Relaxed structures: P21/m PbTi3O7(001) on Pnma CaSc2O4(100)

3 cells of PbTi3O7(001) on 2 of CaSc2O4(100), with [100] along [010]; the film is strained by −2.8% and −4.7% in the plane and +3.5% along its normal. The learned potential PET-MAD placed the film on the substrate, for up to three pairs of terminations. DFT then relaxed up to 6 Å on each side of the interface, with the rest of the substrate held and the rest of the film rigid, and the same atoms of each slab alone.

The interface (16 Ca, 148 O, 12 Pb, 32 Sc and 36 Ti atoms), relaxed in r2SCAN+rVV10:
244
Lattice="6.2789 0 0 0 11.1033 0 0 0 53.76" pbc="T T F"
Ca 2.359 9.276 6.658
Ca 5.499 9.276 6.658
O 0.787 7.644 6.796
O 3.926 7.644 6.796
O 0.787 10.876 7.36
O 3.926 10.876 7.36
O 2.355 4.758 7.966
O 5.495 4.758 7.966
Sc 2.355 6.735 7.955
Sc 5.494 6.735 7.955
Sc 2.354 1.167 8.063
Sc 5.494 1.167 8.063
O 0.785 2.292 8.531
O 3.924 2.292 8.531
O 2.356 8.765 8.92
O 5.496 8.765 8.92
Sc 0.786 4.314 9.16
Sc 3.926 4.314 9.16
O 0.788 6.429 9.414
O 3.927 6.429 9.414
Sc 0.787 9.883 9.508
Sc 3.926 9.883 9.508
O 2.355 0.263 9.835
O 5.495 0.263 9.835
O 2.354 3.622 10.634
O 5.494 3.622 10.634
Ca 0.784 1.822 11.001
Ca 3.923 1.822 11.001
Ca 2.356 7.175 11.037
Ca 5.496 7.175 11.037
O 0.785 9.201 11.424
O 3.924 9.201 11.424
O 0.785 5.813 12.198
O 3.924 5.813 12.198
O 2.355 0.845 12.616
O 5.494 0.845 12.616
Sc 2.355 4.363 12.616
Sc 5.494 4.363 12.616
Sc 2.355 9.858 12.702
Sc 5.494 9.858 12.702
O 0.785 3.153 13.174
O 3.924 3.153 13.174
O 2.355 7.95 13.566
O 5.494 7.95 13.566
Sc 0.785 1.245 14.037
Sc 3.924 1.245 14.037
Sc 0.785 6.74 14.124
Sc 3.924 6.74 14.124
O 0.785 10.259 14.124
O 3.924 10.259 14.124
O 2.355 5.29 14.542
O 5.494 5.29 14.542
O 2.355 1.916 15.332
O 5.494 1.916 15.332
Ca 0.785 3.852 15.672
Ca 3.924 3.852 15.672
Ca 2.355 9.404 15.778
Ca 5.494 9.404 15.778
O 0.785 7.467 16.119
O 3.924 7.467 16.119
O 0.785 10.842 16.909
O 3.924 10.842 16.909
Sc 2.355 1.189 17.326
Sc 5.494 1.189 17.326
O 2.355 4.707 17.326
O 5.494 4.707 17.326
Sc 2.355 6.797 17.413
Sc 5.494 6.797 17.413
O 0.785 2.398 17.885
O 3.924 2.398 17.885
O 2.355 8.705 18.276
O 5.494 8.705 18.276
Sc 0.785 4.306 18.748
Sc 3.924 4.306 18.748
O 0.785 6.396 18.835
O 3.924 6.396 18.835
Sc 0.785 9.915 18.835
Sc 3.924 9.915 18.835
O 2.355 0.261 19.253
O 5.494 0.261 19.253
O 5.49 3.643 20.002
O 2.362 3.696 20.055
Ca 0.784 1.656 20.349
Ca 3.927 1.645 20.351
Ca 2.363 7.343 20.48
Ca 5.487 7.382 20.49
O 0.787 9.166 20.84
O 3.92 9.173 20.834
O 0.752 5.879 21.677
Sc 5.498 4.378 21.847
O 3.97 5.881 21.756
O 2.365 0.905 21.947
O 5.481 0.925 21.992
Sc 2.36 4.358 22.052
Sc 2.35 9.873 22.29
Sc 5.488 9.889 22.303
O 0.711 3.274 22.532
O 4.014 3.282 22.598
O 2.368 7.904 23.033
O 5.478 7.883 23.048
Sc 0.823 1.274 23.362
Sc 3.87 1.254 23.395
Sc 0.808 6.775 23.474
O 0.781 10.38 23.468
O 3.916 10.388 23.456
Sc 3.888 6.799 23.605
O 2.324 5.3 23.934
O 2.318 2.168 24.362
O 5.633 5.561 24.622
O 5.604 2 24.786
Ca 3.87 3.81 24.919
Ca 0.916 3.799 25.041
O 3.641 5.895 26.175
O 3.876 9.317 26.186
O 3.645 1.988 26.399
Ti 5.488 1.869 26.643
Ti 5.486 5.756 26.614
O 1.152 9.383 26.653
O 1.114 5.524 26.785
O 5.346 3.883 26.906
Ti 5.535 9.376 26.901
O 1.035 2.246 26.983
O 5.59 0.129 27.247
O 5.649 7.525 27.224
Ti 2.638 9.402 27.572
Ti 2.617 5.738 27.71
Ti 2.57 1.996 27.818
O 2.887 7.579 28.233
O 2.894 0.122 28.259
O 2.915 3.876 28.269
O 4.694 5.694 28.571
O 4.735 2.012 28.711
O 4.785 9.383 28.675
Ti 4.896 3.852 29.114
Ti 4.908 0.191 29.183
Ti 4.91 7.496 29.163
O 0.244 3.903 29.728
O 2.127 5.732 29.712
O 2.033 9.394 29.651
O 2.126 1.999 29.796
O 0.201 0.182 29.898
O 0.187 7.476 29.903
Ti 2.055 0.117 30.187
Ti 2.064 3.88 30.184
Ti 2.053 7.58 30.18
O 3.96 0.097 30.837
O 4 3.89 30.807
O 3.956 7.563 30.821
O 1.711 0.153 31.988
O 1.711 3.854 31.988
O 1.711 7.556 31.988
Pb 0.06 2.004 32.256
Pb 0.06 5.706 32.256
Pb 0.06 9.407 32.256
Ti 3.529 0.142 32.796
Ti 3.529 3.843 32.796
Ti 3.529 7.544 32.796
O 3.302 2.007 33.123
O 3.302 5.708 33.123
O 3.302 9.409 33.123
O 5.264 0.171 33.369
O 5.264 3.872 33.369
O 5.264 7.573 33.369
O 0.837 1.986 34.473
O 0.837 5.687 34.473
O 0.837 9.388 34.473
O 2.798 0.157 34.715
O 2.798 3.858 34.715
O 2.798 7.559 34.715
Ti 2.575 2.024 35.042
Ti 2.575 5.725 35.042
Ti 2.575 9.426 35.042
Pb 6.042 0.164 35.587
Pb 6.042 3.865 35.587
Pb 6.042 7.566 35.587
O 4.389 2.005 35.854
O 4.389 5.706 35.854
O 4.389 9.407 35.854
O 2.142 2.01 37.029
O 2.142 5.712 37.029
O 2.142 9.413 37.029
Ti 4.045 1.983 37.657
Ti 4.045 5.684 37.657
Ti 4.045 9.385 37.657
O 5.902 1.966 38.006
O 5.902 5.668 38.006
O 5.902 9.369 38.006
O 3.997 0.139 38.121
O 3.997 3.84 38.121
O 3.997 7.541 38.121
Ti 1.195 2.033 38.722
Ti 1.195 5.734 38.722
Ti 1.195 9.435 38.722
O 1.44 0.17 39.226
O 1.44 3.871 39.226
O 1.44 7.573 39.226
O 3.207 1.992 39.602
O 3.207 5.694 39.602
O 3.207 9.395 39.602
Ti 3.449 0.129 40.104
Ti 3.449 3.83 40.104
Ti 3.449 7.532 40.104
O 0.65 2.025 40.704
O 0.65 5.726 40.704
O 0.65 9.427 40.704
O 5.023 0.188 40.818
O 5.023 3.889 40.818
O 5.023 7.59 40.818
Ti 0.598 0.183 41.168
Ti 0.598 3.885 41.168
Ti 0.598 7.586 41.168
O 2.534 0.157 41.804
O 2.534 3.858 41.804
O 2.534 7.559 41.804
O 0.274 0.171 42.956
O 0.274 3.873 42.956
O 0.274 7.574 42.956
Pb 4.968 2.02 43.628
Pb 4.968 5.721 43.628
Pb 4.968 9.422 43.628
Ti 2.11 0.164 43.714
Ti 2.11 3.865 43.714
Ti 2.11 7.566 43.714
O 1.906 2.017 44.017
O 1.906 5.718 44.017
O 1.906 9.419 44.017
O 3.792 0.169 44.576
O 3.792 3.87 44.576
O 3.792 7.571 44.576
O 1.234 0.165 45.485
O 1.234 3.866 45.485
O 1.234 7.567 45.485
Ti 1.154 2.014 45.897
Ti 1.154 5.715 45.897
Ti 1.154 9.417 45.897
O 5.589 2.014 46.024
O 5.589 5.715 46.024
O 5.589 9.416 46.024
Pb 4.068 0.175 46.894
Pb 4.068 3.876 46.894
Pb 4.068 7.577 46.894
O 2.414 2.011 47.138
O 2.414 5.713 47.138
O 2.414 9.414 47.138

The strained slab of P21/m PbTi3O7(001) alone (84 O, 12 Pb and 36 Ti atoms), relaxed in r2SCAN+rVV10:
132
Lattice="6.2789 0 0 0 11.1033 0 0 0 34.56" pbc="T T F"
O 4.069 2.004 6.812
O 4.069 5.705 6.812
O 4.069 9.406 6.812
O 1.26 2.004 7.197
O 1.26 5.705 7.197
O 1.26 9.407 7.197
Ti 5.679 2.004 7.598
Ti 5.679 5.705 7.598
Ti 5.679 9.406 7.598
O 5.772 0.153 8.01
O 5.772 3.854 8.01
O 5.772 7.556 8.01
Ti 2.74 2.004 8.143
Ti 2.74 5.705 8.143
Ti 2.74 9.406 8.143
O 2.98 0.154 8.782
O 2.98 3.855 8.782
O 2.98 7.556 8.782
O 4.782 2.004 9.34
O 4.782 5.705 9.34
O 4.782 9.406 9.34
Ti 4.923 0.154 9.834
Ti 4.923 3.855 9.834
Ti 4.923 7.556 9.834
O 2.059 2.004 10.168
O 2.06 5.706 10.168
O 2.059 9.407 10.168
O 0.177 0.156 10.636
O 0.177 3.857 10.636
O 0.177 7.558 10.636
Ti 2.046 0.153 10.744
Ti 2.046 3.854 10.744
Ti 2.045 7.556 10.743
O 3.92 0.151 11.43
O 3.92 3.852 11.43
O 3.92 7.554 11.43
O 1.72 0.151 12.588
O 1.72 3.852 12.588
O 1.72 7.553 12.588
Pb 0.069 2.002 12.856
Pb 0.069 5.703 12.856
Pb 0.069 9.404 12.856
Ti 3.539 0.14 13.396
Ti 3.539 3.841 13.396
Ti 3.539 7.542 13.396
O 3.311 2.004 13.723
O 3.311 5.705 13.723
O 3.311 9.406 13.723
O 5.274 0.168 13.969
O 5.274 3.869 13.969
O 5.274 7.57 13.969
O 0.847 1.983 15.073
O 0.847 5.684 15.073
O 0.847 9.386 15.073
O 2.807 0.154 15.316
O 2.807 3.855 15.316
O 2.807 7.556 15.316
Ti 2.584 2.021 15.642
Ti 2.584 5.722 15.642
Ti 2.584 9.424 15.642
Pb 6.051 0.161 16.187
Pb 6.051 3.862 16.187
Pb 6.051 7.563 16.187
O 4.399 2.002 16.454
O 4.399 5.703 16.454
O 4.399 9.404 16.454
O 2.152 2.008 17.629
O 2.152 5.709 17.629
O 2.152 9.41 17.629
Ti 4.054 1.98 18.258
Ti 4.054 5.681 18.258
Ti 4.054 9.382 18.258
O 5.911 1.964 18.606
O 5.911 5.665 18.606
O 5.911 9.366 18.606
O 4.007 0.136 18.722
O 4.007 3.837 18.722
O 4.007 7.538 18.722
Ti 1.205 2.031 19.322
Ti 1.205 5.732 19.322
Ti 1.205 9.433 19.322
O 1.449 0.168 19.826
O 1.449 3.869 19.826
O 1.449 7.57 19.826
O 3.216 1.99 20.202
O 3.216 5.691 20.202
O 3.216 9.392 20.202
Ti 3.458 0.127 20.704
Ti 3.458 3.828 20.704
Ti 3.458 7.529 20.704
O 0.659 2.022 21.304
O 0.659 5.723 21.304
O 0.659 9.424 21.304
O 5.033 0.186 21.418
O 5.033 3.887 21.418
O 5.033 7.588 21.418
Ti 0.608 0.181 21.768
Ti 0.608 3.882 21.768
Ti 0.608 7.583 21.768
O 2.543 0.154 22.404
O 2.543 3.855 22.404
O 2.543 7.556 22.404
O 0.283 0.169 23.556
O 0.283 3.87 23.556
O 0.283 7.571 23.556
Pb 4.977 2.017 24.228
Pb 4.977 5.718 24.228
Pb 4.977 9.42 24.228
Ti 2.12 0.161 24.314
Ti 2.12 3.862 24.314
Ti 2.12 7.563 24.314
O 1.915 2.014 24.617
O 1.915 5.715 24.617
O 1.915 9.416 24.617
O 3.801 0.166 25.176
O 3.801 3.867 25.176
O 3.801 7.568 25.176
O 1.243 0.162 26.085
O 1.243 3.863 26.085
O 1.243 7.564 26.085
Ti 1.164 2.012 26.497
Ti 1.164 5.713 26.497
Ti 1.164 9.414 26.497
O 5.598 2.011 26.624
O 5.598 5.713 26.624
O 5.598 9.414 26.624
Pb 4.077 0.172 27.494
Pb 4.077 3.873 27.494
Pb 4.077 7.575 27.494
O 2.423 2.009 27.738
O 2.423 5.71 27.738
O 2.423 9.411 27.738

The interface (16 Ca, 148 O, 12 Pb, 32 Sc and 36 Ti atoms), relaxed in r2SCAN+rVV10:
244
Lattice="6.2789 0 0 0 11.1033 0 0 0 56" pbc="T T F"
Ca 2.359 9.276 7.535
Ca 5.499 9.276 7.535
O 0.787 7.644 7.673
O 3.926 7.644 7.673
O 0.787 10.876 8.237
O 3.926 10.876 8.237
O 2.355 4.758 8.843
O 5.495 4.758 8.843
Sc 2.355 6.735 8.832
Sc 5.494 6.735 8.832
Sc 2.354 1.167 8.941
Sc 5.494 1.167 8.941
O 0.785 2.292 9.408
O 3.924 2.292 9.408
O 2.356 8.765 9.797
O 5.496 8.765 9.797
Sc 0.786 4.314 10.037
Sc 3.926 4.314 10.037
O 0.788 6.429 10.291
O 3.927 6.429 10.291
Sc 0.787 9.883 10.385
Sc 3.926 9.883 10.385
O 2.355 0.263 10.713
O 5.495 0.263 10.713
O 2.354 3.622 11.511
O 5.494 3.622 11.511
Ca 0.784 1.822 11.878
Ca 3.923 1.822 11.878
Ca 2.356 7.175 11.914
Ca 5.496 7.175 11.914
O 0.785 9.201 12.301
O 3.924 9.201 12.301
O 0.785 5.813 13.075
O 3.924 5.813 13.075
O 2.355 0.845 13.493
O 5.494 0.845 13.493
Sc 2.355 4.363 13.493
Sc 5.494 4.363 13.493
Sc 2.355 9.858 13.579
Sc 5.494 9.858 13.579
O 0.785 3.153 14.051
O 3.924 3.153 14.051
O 2.355 7.95 14.443
O 5.494 7.95 14.443
Sc 0.785 1.245 14.915
Sc 3.924 1.245 14.915
Sc 0.785 6.74 15.001
Sc 3.924 6.74 15.001
O 0.785 10.259 15.001
O 3.924 10.259 15.001
O 2.355 5.29 15.419
O 5.494 5.29 15.419
O 2.355 1.916 16.209
O 5.494 1.916 16.209
Ca 0.785 3.852 16.549
Ca 3.924 3.852 16.549
Ca 2.355 9.404 16.655
Ca 5.494 9.404 16.655
O 0.785 7.467 16.996
O 3.924 7.467 16.996
O 0.785 10.842 17.786
O 3.924 10.842 17.786
Sc 2.355 1.189 18.204
Sc 5.494 1.189 18.204
O 2.355 4.707 18.203
O 5.494 4.707 18.203
Sc 2.355 6.797 18.29
Sc 5.494 6.797 18.29
O 0.785 2.398 18.762
O 3.924 2.398 18.762
O 2.355 8.705 19.154
O 5.494 8.705 19.154
Sc 0.785 4.306 19.625
Sc 3.924 4.306 19.625
O 0.785 6.396 19.712
O 3.924 6.396 19.712
Sc 0.785 9.915 19.712
Sc 3.924 9.915 19.712
O 2.355 0.261 20.13
O 5.494 0.261 20.13
O 2.353 3.642 20.887
O 5.494 3.649 20.89
Ca 0.783 1.649 21.291
Ca 3.918 1.663 21.251
Ca 5.52 7.278 21.338
Ca 2.35 7.315 21.351
O 0.784 9.187 21.742
O 3.919 9.179 21.738
O 0.777 5.817 22.529
O 3.952 5.824 22.454
Sc 2.331 4.349 22.824
Sc 5.512 4.343 22.826
O 2.302 0.745 22.934
O 5.488 0.817 22.88
Sc 5.478 9.867 23.001
Sc 2.337 9.784 23.239
O 3.919 3.155 23.327
O 0.772 3.133 23.352
O 2.378 7.823 23.772
O 5.51 7.9 23.948
Sc 3.864 1.233 24.289
Sc 3.942 6.664 24.251
Sc 0.763 1.173 24.393
Sc 0.842 6.762 24.517
O 0.674 10.23 24.495
O 3.988 10.283 24.471
O 2.399 5.253 24.794
O 5.475 5.28 24.875
O 2.338 2.028 25.441
O 5.406 1.982 25.515
Ca 0.808 3.756 25.626
Ca 3.886 3.761 25.704
Pb 5.452 9.49 26.225
O 1.277 7.359 26.573
O 0.301 0.09 27.346
O 0.188 3.799 27.722
O 3.299 10.895 27.819
Pb 4.891 1.551 27.945
O 3.222 4.187 27.852
Pb 5.012 5.734 28.133
Ti 1.809 7.492 28.282
Ti 1.706 11.078 28.499
Ti 1.651 3.866 28.725
O 3.546 7.502 28.702
O 1.74 1.938 28.995
O 1.291 9.151 28.966
O 1.341 5.842 29.096
O 5.231 5.358 30.344
O 1.275 0.053 30.466
O 5.418 1.861 30.513
O 5.267 9.642 30.492
O 1.148 3.79 30.578
Ti 0.958 1.887 30.788
O 0.572 7.499 30.925
Ti 0.717 9.349 30.874
Ti 0.742 5.699 30.994
Pb 4.132 7.624 31.062
O 2.626 1.956 31.802
Pb 4.439 3.731 31.781
O 2.527 5.661 31.779
O 2.533 9.29 31.779
Pb 4.385 0.113 31.852
O 0.32 1.935 32.988
O 0.278 5.542 32.963
O 0.298 9.468 32.994
Ti 2.202 1.925 33.583
Ti 2.202 5.626 33.583
Ti 2.202 9.327 33.583
O 4.059 1.908 33.932
O 4.059 5.609 33.932
O 4.059 9.31 33.932
O 2.155 0.081 34.047
O 2.155 3.782 34.047
O 2.155 7.483 34.047
Ti 5.631 1.975 34.648
Ti 5.631 5.676 34.648
Ti 5.631 9.377 34.648
O 5.876 0.112 35.152
O 5.876 3.813 35.152
O 5.876 7.514 35.152
O 1.364 1.934 35.528
O 1.364 5.635 35.528
O 1.364 9.336 35.528
Ti 1.606 0.071 36.029
Ti 1.606 3.772 36.029
Ti 1.606 7.473 36.029
O 5.086 1.966 36.63
O 5.086 5.667 36.63
O 5.086 9.368 36.63
O 3.181 0.13 36.744
O 3.181 3.831 36.744
O 3.181 7.532 36.744
Ti 5.034 0.125 37.094
Ti 5.034 3.826 37.094
Ti 5.034 7.527 37.094
O 0.664 0.097 37.724
O 0.664 3.798 37.724
O 0.664 7.499 37.724
O 4.693 0.095 38.898
O 4.693 3.796 38.898
O 4.693 7.497 38.898
Pb 3.042 1.946 39.166
Pb 3.042 5.647 39.166
Pb 3.042 9.348 39.166
Ti 0.232 0.084 39.706
Ti 0.232 3.785 39.706
Ti 0.232 7.486 39.706
O 0.005 1.949 40.033
O 0.005 5.65 40.033
O 0.005 9.351 40.033
O 1.968 0.112 40.279
O 1.968 3.813 40.279
O 1.968 7.514 40.279
O 3.819 1.928 41.383
O 3.819 5.629 41.383
O 3.819 9.33 41.383
O 5.78 0.098 41.625
O 5.78 3.799 41.625
O 5.78 7.501 41.625
Ti 5.557 1.966 41.951
Ti 5.557 5.667 41.951
Ti 5.557 9.368 41.951
Pb 2.745 0.106 42.496
Pb 2.745 3.807 42.496
Pb 2.745 7.508 42.496
O 1.093 1.946 42.764
O 1.093 5.647 42.764
O 1.093 9.349 42.764
O 5.187 1.958 43.916
O 5.187 5.659 43.916
O 5.187 9.36 43.916
Ti 0.785 1.95 44.606
Ti 0.785 5.651 44.606
Ti 0.785 9.352 44.606
O 2.656 1.952 44.69
O 2.656 5.653 44.69
O 2.656 9.354 44.69
O 0.775 0.102 45.181
O 0.775 3.803 45.181
O 0.775 7.504 45.181
Ti 4.179 1.953 45.509
Ti 4.179 5.654 45.509
Ti 4.179 9.355 45.509
O 4.32 0.102 45.995
O 4.32 3.803 45.995
O 4.32 7.504 45.995
O 6.122 1.952 46.572
O 6.122 5.653 46.572
O 6.122 9.354 46.572
Ti 0.067 0.102 47.215
Ti 0.067 3.803 47.215
Ti 0.067 7.504 47.215
O 3.283 1.952 47.311
O 3.283 5.653 47.311
O 3.283 9.354 47.311
Ti 3.388 0.103 47.724
Ti 3.388 3.804 47.724
Ti 3.388 7.505 47.724
O 1.547 0.099 48.175
O 1.547 3.8 48.175
O 1.547 7.501 48.175
O 4.993 0.1 48.526
O 4.993 3.801 48.526
O 4.993 7.502 48.526

The strained slab of P21/m PbTi3O7(001) alone (84 O, 12 Pb and 36 Ti atoms), relaxed in r2SCAN+rVV10:
132
Lattice="6.2789 0 0 0 11.1033 0 0 0 34.56" pbc="T T F"
O 0.356 0.059 6.841
O 0.516 3.922 6.825
O 0.535 7.269 6.811
Pb 5.101 5.605 7.008
Pb 4.996 1.849 7.152
Pb 5.002 9.36 7.161
O 3.451 0.045 7.435
Ti 1.712 0.051 7.971
O 3.575 3.696 8.017
O 3.576 7.516 8.022
Ti 1.714 3.776 8.094
Ti 1.717 7.429 8.09
O 1.572 1.904 8.441
O 1.555 9.302 8.433
O 1.762 5.602 8.603
O 5.386 5.602 9.345
O 5.297 1.722 9.52
O 5.294 9.479 9.526
O 1.104 0.05 9.937
O 0.885 3.729 9.947
O 0.886 7.476 9.946
Ti 0.771 1.865 10.222
Ti 0.77 9.342 10.222
Pb 4.197 3.751 10.319
Ti 0.762 5.605 10.271
Pb 4.196 7.456 10.327
Pb 4.314 0.054 10.948
O 2.602 1.881 11.036
O 2.581 5.596 11.044
O 2.6 9.312 11.035
O 0.324 1.868 12.191
O 0.323 5.612 12.188
O 0.324 9.354 12.191
Ti 2.246 1.887 12.825
Ti 2.246 5.588 12.825
Ti 2.246 9.289 12.825
O 4.103 1.871 13.174
O 4.103 5.572 13.174
O 4.103 9.273 13.174
O 2.198 0.043 13.289
O 2.198 3.744 13.289
O 2.198 7.445 13.289
Ti 5.675 1.938 13.889
Ti 5.675 5.639 13.889
Ti 5.675 9.34 13.889
O 5.92 0.074 14.394
O 5.92 3.776 14.394
O 5.92 7.477 14.394
O 1.408 1.897 14.77
O 1.408 5.598 14.77
O 1.408 9.299 14.77
Ti 1.65 0.034 15.271
Ti 1.65 3.735 15.271
Ti 1.65 7.436 15.271
O 5.13 1.929 15.872
O 5.13 5.63 15.872
O 5.13 9.331 15.872
O 3.224 0.092 15.986
O 3.224 3.793 15.986
O 3.224 7.495 15.986
Ti 5.078 0.088 16.336
Ti 5.078 3.789 16.336
Ti 5.078 7.49 16.336
O 0.708 0.059 16.966
O 0.708 3.76 16.966
O 0.708 7.461 16.966
O 4.737 0.058 18.14
O 4.737 3.759 18.14
O 4.737 7.46 18.14
Pb 3.085 1.909 18.408
Pb 3.085 5.61 18.408
Pb 3.085 9.311 18.408
Ti 0.276 0.046 18.948
Ti 0.276 3.747 18.948
Ti 0.276 7.449 18.948
O 0.049 1.911 19.275
O 0.049 5.612 19.275
O 0.049 9.313 19.275
O 2.011 0.075 19.521
O 2.011 3.776 19.521
O 2.011 7.477 19.521
O 3.863 1.89 20.625
O 3.863 5.591 20.625
O 3.863 9.292 20.625
O 5.824 0.061 20.867
O 5.824 3.762 20.867
O 5.824 7.463 20.867
Ti 5.601 1.928 21.193
Ti 5.601 5.629 21.193
Ti 5.601 9.33 21.193
Pb 2.789 0.068 21.738
Pb 2.789 3.769 21.738
Pb 2.789 7.47 21.738
O 1.136 1.909 22.006
O 1.136 5.61 22.006
O 1.136 9.311 22.006
O 5.231 1.92 23.158
O 5.231 5.622 23.158
O 5.231 9.323 23.158
Ti 0.829 1.913 23.848
Ti 0.829 5.614 23.848
Ti 0.829 9.315 23.848
O 2.699 1.915 23.931
O 2.699 5.616 23.931
O 2.699 9.317 23.931
O 0.819 0.065 24.423
O 0.819 3.766 24.423
O 0.819 7.467 24.423
Ti 4.223 1.916 24.751
Ti 4.223 5.617 24.751
Ti 4.223 9.318 24.751
O 4.363 0.065 25.237
O 4.363 3.766 25.237
O 4.363 7.467 25.237
O 6.166 1.915 25.814
O 6.166 5.616 25.814
O 6.166 9.317 25.814
Ti 0.111 0.064 26.457
Ti 0.111 3.765 26.457
Ti 0.111 7.466 26.457
O 3.327 1.914 26.553
O 3.327 5.615 26.553
O 3.327 9.316 26.553
Ti 3.432 0.065 26.966
Ti 3.432 3.766 26.966
Ti 3.432 7.467 26.966
O 1.59 0.061 27.416
O 1.59 3.762 27.416
O 1.59 7.463 27.416
O 5.037 0.062 27.768
O 5.037 3.763 27.768
O 5.037 7.465 27.768
